Relaxed structures: amorphous Zr51Ba28Ti21 oxide

A learned potential made each cell by melting and quenching, and DFT then relaxed it at 0 K.

A cell of the glass, with its volume free (Ba10O64Ti8Zr19), relaxed in r2SCAN+rVV10:
101
Lattice="11.3581 0 0 0 11.3581 0 0 0 11.3581" pbc="T T T"
O 8.824 2.735 0.102
O 0.938 2.362 0.323
O 1.084 5.872 0.259
O 4.661 9.697 0.332
O 2.053 10.037 0.251
O 3.374 3.474 0.417
O 10.969 11.15 0.526
O 8.494 6.227 0.652
Ti 10.45 3.132 0.763
O 3.854 6.076 0.908
O 5.941 4.515 0.973
Zr 6.498 10.438 1
O 3.317 0.97 1.122
Zr 0.387 9.124 1.375
O 7.182 8.619 1.486
O 10.392 4.735 1.585
O 8.25 0.071 1.719
O 10.714 7.263 1.667
Zr 3.467 10.358 1.84
O 1.987 7.98 1.924
Ba 7.249 2.529 2.232
O 10.172 2.162 2.322
Zr 10.152 0.149 2.359
Zr 2.744 2.584 2.425
Zr 0.989 6.004 2.386
O 1.382 3.989 2.527
O 1.377 10.841 2.469
O 5.407 10.949 2.609
Zr 4.921 5.557 2.655
Zr 8.998 6 2.674
O 4.413 3.389 2.892
O 4.606 7.647 2.897
O 10.51 9.582 2.999
O 6.84 5.993 3.135
O 2.722 5.982 3.606
O 11.032 6.111 3.946
O 8.853 7.497 3.914
Ti 3.101 7.934 3.895
O 3.348 9.868 3.922
O 8.551 4.404 3.988
O 2.459 1.353 4.148
Ba 6.626 8.568 4.163
O 10.876 0.507 4.354
O 1.231 8.45 4.361
Zr 1.372 10.559 4.47
Ba 10.811 3.375 4.578
O 5.05 5.1 4.731
Zr 10.556 8.14 4.73
Zr 7.007 5.138 5.218
O 8.84 9.717 5.267
Ba 5.043 0.079 5.441
O 8.458 1.262 5.525
O 2.029 3.67 5.48
O 3.736 7.449 5.506
Zr 3.122 5.376 5.58
Ti 9.696 11.173 5.723
Ti 2.251 1.915 5.933
O 0.001 9.978 5.975
O 7.078 6.727 6.312
O 2.238 11.267 6.27
O 7.104 3.661 6.639
O 10.369 7.414 6.615
O 0.539 1.757 6.831
O 1.76 6.246 6.814
O 3.762 2.022 6.936
O 5.76 9.574 6.919
Ti 7.82 2.052 7.074
O 10.742 4.482 7.175
O 4.272 4.878 7.214
Ti 0.095 6.176 7.434
O 9.817 11.073 7.595
Ba 4.999 7.321 7.692
Ba 8.334 8.723 7.699
Zr 0.653 11.128 7.665
O 6.65 1.02 7.859
O 9.08 2.467 8.388
Zr 11.087 2.954 8.435
Zr 3.778 3.467 8.433
O 1.741 3.378 8.812
Ba 4.982 10.783 9.042
O 1.845 10.47 9.077
O 0.255 6.443 9.188
O 0.091 1.026 9.346
Ba 7.817 4.399 9.75
O 8.785 7.13 9.739
O 3.267 5.158 9.771
O 3.351 1.39 9.875
O 5.225 3.354 9.885
Ba 8.91 0.389 10.113
O 5.847 6.472 10.23
O 10.878 4.022 10.256
O 7.178 9.582 10.322
Ba 2.49 7.792 10.439
Zr 1.662 4.179 10.736
Zr 1.448 0.415 10.806
O 11.197 8.486 10.865
Zr 10.461 6.65 10.974
Ti 4.451 2.003 11.139
Ti 4.746 5.121 11.085
Zr 7.296 7.649 11.087
O 5.969 0.99 11.341

A cell of the glass, with its volume free (Ba11O65Ti8Zr19), relaxed in r2SCAN+rVV10:
103
Lattice="11.5151 0 0 0 11.5151 0 0 0 11.5151" pbc="T T T"
O 1.408 4.492 0.27
Zr 4.488 11.244 0.341
Zr 7.793 0.405 0.446
O 2.09 8.249 0.555
O 8.305 6.112 0.713
O 5.78 1.138 1.237
Ba 0.204 6.679 1.187
Zr 4.122 7.397 1.162
O 0.407 10.251 1.327
O 6.143 7.62 1.401
O 8.059 10.273 1.541
Ba 9.724 3.603 1.56
O 7.086 4.002 1.646
O 4.826 5.436 1.57
Ti 6.938 5.917 1.806
O 3.09 11.332 1.941
O 8.411 1.547 2.008
Ti 2.143 9.749 1.957
O 2.681 6.527 2.573
O 3.852 8.864 2.591
Zr 6.591 2.35 2.738
Ba 10.139 11.166 2.984
O 11.122 5.135 3.188
O 2.261 3.627 3.331
O 4.858 3.2 3.363
Zr 3.804 4.933 3.446
Ba 6.597 9.429 3.411
O 7.646 6.363 3.479
O 1.503 9.205 3.564
O 10.921 2.05 3.93
O 4.995 6.815 3.937
O 6.117 0.598 3.953
Ba 3.442 1.219 4.338
Zr 0.507 3.747 4.254
Zr 2.982 7.811 4.274
O 7.601 2.789 4.5
O 9.243 9.471 4.679
Ti 6.472 6.451 4.924
Ba 10.334 7.132 4.878
O 3.054 5.872 5.174
O 3.934 9.183 5.543
O 1.234 1.941 5.641
O 10.151 4.015 5.605
O 6.051 4.807 5.618
O 9.001 0.933 5.687
Zr 6.912 1.01 5.689
Ti 10.86 1.466 5.814
O 1.404 7.553 5.755
O 6.388 7.993 5.946
Zr 8.097 4.012 6.026
O 11.175 11.202 5.983
O 1.083 4.5 6.099
O 8.212 6.101 6.052
O 7.233 10.52 6.283
Zr 9.271 10.389 6.479
O 5.105 0.213 6.593
O 3.68 2.913 6.746
Ti 1.952 6.132 6.83
Zr 5.334 9.738 6.869
Ba 1.654 9.867 6.932
O 6.802 2.68 7.018
Ti 10.821 4.468 7.332
Zr 1.826 2.74 7.447
Zr 5.138 4.087 7.449
O 11.059 6.302 7.385
O 9.486 8.59 7.489
O 11.08 2.319 7.569
O 3.712 5.53 7.556
Zr 7.738 7.344 7.633
O 9.097 4.159 7.899
O 2.365 0.729 7.996
O 6.243 5.904 8.208
O 9.118 0.057 8.252
O 2.38 7.372 8.306
O 1.043 4.504 8.4
O 6.297 8.534 8.439
O 3.949 9.314 8.471
Zr 4.548 7.113 8.567
Ba 5.959 1.062 8.971
Zr 10.641 7.497 9.171
O 5.315 3.55 9.339
O 8.699 6.846 9.299
O 0.673 9.028 9.352
Zr 9.88 1.364 9.488
O 0.236 0.453 9.744
Ti 2.106 0.821 9.739
O 1.854 2.651 9.739
Ba 7.762 4.497 10.117
Zr 2.662 8.754 10.118
O 11.301 5.955 10.23
Ti 0.572 4.191 10.267
O 8.084 1.863 10.368
O 3.861 1.069 10.539
O 10.572 3.202 10.501
O 4.062 6.958 10.464
O 2.173 10.651 10.735
O 10.212 8.608 10.881
Zr 11.371 10.276 10.928
O 6.324 10.982 10.874
Ba 7.551 8.6 11.046
O 9.731 0.004 11.16
Ba 3.868 3.541 11.492
O 4.327 9.28 11.474

A cell of the glass, with its volume free (Ba10O64Ti8Zr19), relaxed in r2SCAN+rVV10:
101
Lattice="11.3868 0 0 0 11.3868 0 0 0 11.3868" pbc="T T T"
O 7.296 4.495 0.002
Zr 11.192 6.839 0.045
Zr 5.045 9.843 0.024
O 8.025 1.762 0.076
Zr 1.276 10.439 0.094
O 1.413 5.369 0.358
O 4.572 5.489 0.489
O 9.466 7.73 0.858
O 4.978 0.191 1.237
Zr 3.329 1.578 1.168
O 10.201 3.961 1.305
O 5.394 8.359 1.275
O 5.124 2.836 1.439
O 0.592 8.855 1.42
O 1.458 2.597 1.532
Ti 0.734 4.224 1.726
Zr 6.014 4.648 1.66
Zr 6.68 1.43 1.849
O 8.172 11.324 1.906
O 1.984 11.357 1.877
Ba 3.219 7.311 1.996
O 11.193 6.326 2.208
O 7.987 5.896 2.286
O 7.531 3.266 2.529
Ti 9.443 6.984 2.495
Ba 7.018 9.266 2.96
Zr 9.209 4.114 3.12
O 1.762 4.897 3.069
Ti 0.08 9.318 3.069
Zr 1.177 1.328 3.327
O 5.168 5.597 3.338
O 3.139 1.78 3.364
O 11.131 2.986 3.436
O 11.275 11.064 3.447
O 9.746 8.532 3.576
O 6.452 1.159 3.714
O 1.339 8.374 3.966
Ba 9.029 0.697 4.22
O 9.791 5.862 4.187
Zr 0.738 6.276 4.319
O 4.479 8.618 4.299
O 9.181 3.22 4.924
Zr 5.399 6.866 4.931
O 7.331 7.3 4.917
Ba 4.733 0.018 4.974
Ba 3.299 3.914 4.998
O 2.635 6.523 5.047
O 7.231 10.45 5.253
O 0.945 1.78 5.391
Ti 11.1 3.155 5.516
Ti 9.351 7.441 5.499
O 2.206 10.575 5.531
O 0.724 4.662 5.612
Zr 2.758 8.542 5.724
O 11.131 7.36 5.787
O 5.288 5.226 6.267
O 8.983 8.935 6.607
O 9.09 0.577 6.735
O 4.431 7.656 6.709
Ba 7.729 4.22 6.775
O 8.99 6.371 6.942
Ti 7.724 10.707 6.899
O 10.44 3.256 7.201
Zr 1.991 0.011 7.394
O 6.153 0.28 7.391
O 1.712 8.334 7.43
O 3.709 10.081 7.555
Ti 8.037 7.759 7.933
O 2.867 1.611 8.01
Ba 0.16 5.817 8.016
Zr 4.888 6.195 8.047
O 6.903 9.297 7.991
O 0.298 0.868 8.209
Zr 9.769 1.676 8.43
Ti 5.31 10.272 8.419
O 6.792 6.481 8.508
Ba 10.74 9.622 8.499
O 8.36 3.1 9.005
O 4.681 4.451 9.022
O 8.753 0.077 9.234
O 1.669 4.106 9.194
O 3.149 6.547 9.189
Zr 2.751 8.577 9.22
O 9.043 7.944 9.307
O 1.681 10.349 9.271
Zr 1.483 2.187 9.56
O 4.865 8.68 9.556
Ba 5.848 2.282 9.663
O 5.004 11.284 9.847
O 10.777 2.466 10.111
O 0.808 7.857 10.089
Zr 3.212 4.821 10.416
O 10.103 5.495 10.429
O 3.334 2.867 10.867
Zr 9.097 3.683 10.866
O 2.076 0.847 10.982
Ba 7.212 7.129 11.042
O 7.138 9.887 11.21
O 10.665 10.642 11.16
O 2.989 9.234 11.308
Zr 8.694 11.16 11.258

A cell of the glass, with its volume free (Ba11O63Ti7Zr19), relaxed in r2SCAN+rVV10:
100
Lattice="11.4088 0 0 0 11.4088 0 0 0 11.4088" pbc="T T T"
O 9.165 3.738 0.076
Zr 4.447 3.828 0.259
Ti 1.049 4.157 0.526
O 6.342 3.083 0.639
O 5.392 5.734 0.722
O 2.696 4.887 0.853
O 9.648 6.385 1.024
O 10.47 1.266 1.21
Ba 1.782 0.507 1.581
O 3.749 2.409 1.782
O 11.219 4.234 1.909
Ba 8.328 8.77 1.934
Ba 6.049 0.811 1.958
Ba 3.755 7.27 2.013
O 2.026 9.246 2.039
Ba 7.445 5.027 2.087
Ti 10.301 2.473 2.527
O 10.848 8.394 2.45
O 5.733 9.29 2.494
Zr 10.682 6.175 2.78
O 8.636 2.998 2.942
O 0.735 2.19 3.273
O 1.204 6.777 3.306
Ti 0.858 9.002 3.369
O 4.988 4.422 3.525
O 8.881 6.778 3.647
Zr 3.502 3.189 3.661
O 0.802 10.873 3.826
O 9.967 1.056 3.952
O 7.242 10.818 4.11
Ti 5.804 9.398 4.249
O 4.428 7.975 4.427
O 4.61 1.775 4.512
O 10.868 5.072 4.519
Ti 0.378 1.04 4.7
O 2.374 4.427 4.93
O 9.721 9.225 5.033
O 4.477 10.453 5.015
O 1.381 8.544 5.143
Zr 9.044 11.057 5.056
Ba 7.071 2.525 5.244
Zr 1.214 6.208 5.341
O 2.133 1.588 5.416
O 6.854 8.297 5.526
Zr 8.891 7.435 5.583
Ba 4.888 5.751 5.804
Zr 3.267 8.81 5.87
O 11.142 2.728 6.022
O 10.925 0.135 6.237
Zr 3.847 0.657 6.172
O 8.278 5.553 6.232
O 10.763 6.898 6.236
Zr 10.222 4.654 6.466
O 2.7 6.918 6.537
O 8.377 0.61 6.643
Zr 1.708 3.105 6.818
O 8.844 3.165 7.077
O 6.066 3.983 7.074
O 0.776 4.925 7.082
O 5.403 1.361 7.168
O 2.905 10.424 7.152
O 4.674 8.518 7.374
Ba 11.353 9.253 7.424
O 3.352 4.198 7.492
Ti 6.578 8.223 7.514
Zr 10.091 1.586 7.558
O 8.486 8.259 7.584
O 3.052 1.748 7.866
Zr 7.639 4.687 8.167
O 6.375 6.537 8.195
O 0.624 2.045 8.361
Zr 4.736 3.077 8.408
O 9.697 5.045 8.519
Ba 6.997 0.367 8.782
Ba 2.37 5.997 9.043
O 6.577 9.308 8.968
O 9.509 10.615 8.973
O 1.864 8.581 9.102
Zr 3.619 9.365 9.087
O 6.851 2.955 9.294
O 9.357 1.795 9.473
Zr 2.09 1.29 9.694
Zr 8.63 8.863 9.727
O 4.75 4.803 9.798
O 10.088 7.54 9.812
O 7.652 5.372 10.141
O 3.333 11.069 10.067
O 3.926 2.384 10.242
O 4.27 7.84 10.306
Zr 5.912 6.61 10.39
O 0.582 0.01 10.521
Zr 9.714 5.577 10.519
O 0.391 5.296 10.702
Zr 9.981 0.341 10.794
Ti 7.819 2.712 10.892
O 7.356 7.907 11.073
O 1.417 2.567 11.189
Ba 0.453 8.637 11.331
O 7.851 0.927 11.395
O 9.501 9.854 11.406

A cell of the glass, with its volume free (Ba10O64Ti8Zr19), relaxed in r2SCAN+rVV10:
101
Lattice="11.4639 0 0 0 11.4639 0 0 0 11.4639" pbc="T T T"
Zr 1.415 3.17 0.065
Zr 10.729 0.534 0.195
O 3.543 3.073 0.2
O 4.654 7.004 0.189
O 6.217 9.653 0.302
O 0.575 10.12 0.284
O 1.484 0.983 0.413
Zr 4.107 5.025 0.657
O 0.49 7.226 0.693
O 9.222 10.272 0.66
Zr 7.386 11.292 0.667
O 2.029 5.292 0.881
O 6.284 1.574 1.091
Zr 4.666 8.673 1.275
Zr 10.555 8.76 1.292
O 3.273 10.176 1.308
O 9.23 7.354 1.448
O 1.232 3.078 2.131
O 10.456 0.758 2.162
Ti 1.404 6.884 2.288
Ba 10.129 3.576 2.435
O 3.205 7.285 2.508
O 4.074 4.58 2.626
O 7.31 11.102 2.678
O 5.669 8.065 2.851
O 0.539 8.404 2.899
Ba 1.442 11.454 3.085
O 0.733 5.56 3.231
O 9.843 9.528 3.266
Ba 5.922 2.604 3.413
Zr 9.082 0.058 3.586
Ba 8.088 7.476 3.655
Zr 2.058 3.986 3.755
O 8.629 2.107 3.881
Zr 4.512 6.33 3.925
O 6.308 5.338 4.215
O 2.72 2.086 4.283
O 9.151 5.234 4.45
Ti 10.991 8.764 4.647
Ba 5.825 10.177 4.903
O 3.324 10.865 4.936
O 3.138 5.3 4.978
O 10.574 0.701 5.056
O 0.531 3.847 5.145
O 0.857 9.855 5.195
O 7.987 0.008 5.341
O 10.873 7.068 5.282
O 5.098 1.188 5.45
O 4.763 7.63 5.445
Ti 3.257 1.037 5.642
Ti 10.736 5.071 5.634
Zr 7.581 4.87 5.768
O 6.914 2.934 5.858
Zr 8.76 1.742 5.999
O 9.912 9.544 5.961
O 7.598 6.867 6.396
O 9.324 3.805 6.472
Zr 11.218 11.046 6.611
O 1.734 0.412 6.943
Ba 2.699 9.174 6.913
Zr 5.661 2.045 7.236
O 3.534 2.356 7.198
Zr 5.702 7.186 7.167
O 5.969 4.988 7.321
O 11.229 5.419 7.326
O 5.679 9.164 7.543
O 9.956 0.927 7.61
Ba 2.338 4.701 7.574
Ba 9.772 7.62 7.721
O 7.488 1.312 7.776
O 3.698 7.001 7.91
O 4.658 0.202 8.032
O 0.241 9.396 7.952
Zr 2.717 1.046 8.677
Ba 10.207 3.531 8.996
Zr 8.582 0.209 9.136
O 5.575 2.924 9.119
O 7.742 9.883 9.156
O 5.823 6.844 9.314
Zr 5.608 10.293 9.253
Zr 6.372 4.869 9.358
O 8.242 5.201 9.441
O 1.718 2.525 9.465
O 1.92 10.733 9.533
Ti 3.826 7.316 9.712
O 10.574 11.07 9.735
Ti 0.227 9.549 9.776
O 1.899 7.775 9.856
O 3.201 5.552 10.148
O 4.176 9.134 10.079
O 6.496 0.454 10.192
O 0.506 4.846 10.237
O 10.461 8.352 10.315
O 3.815 0.623 10.551
Ti 1.375 6.25 10.821
Ba 7.908 7.731 10.828
O 8.802 1.091 10.96
Zr 5.249 2.112 10.978
O 5.856 4.278 11.328
Ti 2.44 10.996 11.326
O 10.938 2.582 11.429

A cell of the glass, with its volume free (Ba10O64Ti8Zr19), relaxed in r2SCAN+rVV10:
101
Lattice="11.43 0 0 0 11.43 0 0 0 11.43" pbc="T T T"
O 8.572 8.794 0.14
O 0.714 2.781 0.482
O 6.573 7.385 0.934
O 3.501 7.57 0.935
O 2.638 0.722 1.22
O 9.646 4.096 1.333
O 9.663 6.687 1.42
O 4.794 9.934 1.439
Zr 2.635 2.773 1.461
Ba 6.816 3.502 1.682
Zr 4.727 0.446 1.782
Ba 1.238 6.72 1.813
Ti 11.037 2.821 1.937
Ti 8.224 8.054 1.893
O 6.668 0.902 1.964
Zr 4.999 8.121 2.122
O 10.29 1.261 2.154
O 3.008 4.748 2.27
O 4.352 2.385 2.578
O 9.491 9.116 2.944
O 1.264 2.394 2.998
Zr 9.552 5.392 3.072
O 6.858 8.907 3.096
O 7.991 6.684 3.239
O 11.264 4.307 3.395
Ba 1.114 11.308 3.364
O 5.266 6.635 3.583
O 0.746 8.574 3.642
Ba 8.294 0.017 3.667
O 3.933 0.175 3.782
O 8.322 4.013 3.831
O 3.709 8.835 3.914
Zr 4.028 5.097 3.96
O 5.71 3.781 4.127
O 2.411 6.381 4.495
Ti 10.213 8.402 4.47
O 10.421 6.594 4.565
Zr 4.572 2.008 4.731
Zr 6.885 7.544 4.747
Ti 2.136 8.252 4.715
Zr 0.951 3.404 4.841
O 3.008 3.375 4.906
O 5.937 0.326 5.33
O 11.377 1.837 5.41
Ti 7.289 3.812 5.352
Zr 4.326 10.321 5.368
O 2.212 10.012 5.611
O 6.972 5.721 5.694
O 8.616 8.365 5.66
O 10.832 9.597 5.702
O 8.351 2.373 5.847
O 5.681 8.732 5.881
O 4.224 5.437 6.126
O 3.43 0.92 6.21
O 5.856 2.832 6.335
O 8.705 11.41 6.276
O 0.814 4.649 6.513
O 1.634 7.792 6.589
Zr 2.345 5.915 6.757
Zr 6.965 1.052 7.028
Zr 10.088 1.529 6.979
Zr 0.859 9.7 7.239
Zr 5.738 5.137 7.435
Ba 9.717 6.194 7.371
Zr 9.14 9.798 7.457
O 4.349 10.139 7.54
O 7.723 4.436 7.566
O 10.889 11.166 7.638
Ti 3.493 0.448 7.93
Zr 5.964 8.921 8.022
O 7.167 10.553 7.974
O 10.845 8.545 8.277
O 5.284 1.034 8.361
O 11.086 2.301 8.396
O 5.742 6.822 8.442
O 7.985 8.181 8.377
O 8.278 1.794 8.46
O 2.036 10.687 8.547
O 2.778 5.763 8.622
O 5.495 3.944 9.012
O 2.896 1.743 9.098
Zr 7.807 3.608 9.443
Ba 1.182 3.886 9.471
O 9.501 10.324 9.594
O 9.682 4.21 9.893
Zr 4.755 2.233 9.999
O 5.841 8.888 10.045
O 9.541 6.953 10.107
Ba 0.243 0.538 10.17
Ti 10.266 8.787 10.2
Zr 7.438 7.423 10.344
O 7.327 5.428 10.583
O 6.765 2.464 10.749
Ba 4.378 5.851 10.663
Ba 7.322 11.236 10.741
Ba 3.258 9.754 10.829
O 0.305 9.258 11.019
O 4.82 0.571 11.129
O 3.618 3.438 11.205
O 0.267 5.602 11.206
Ti 9.977 5.449 11.252
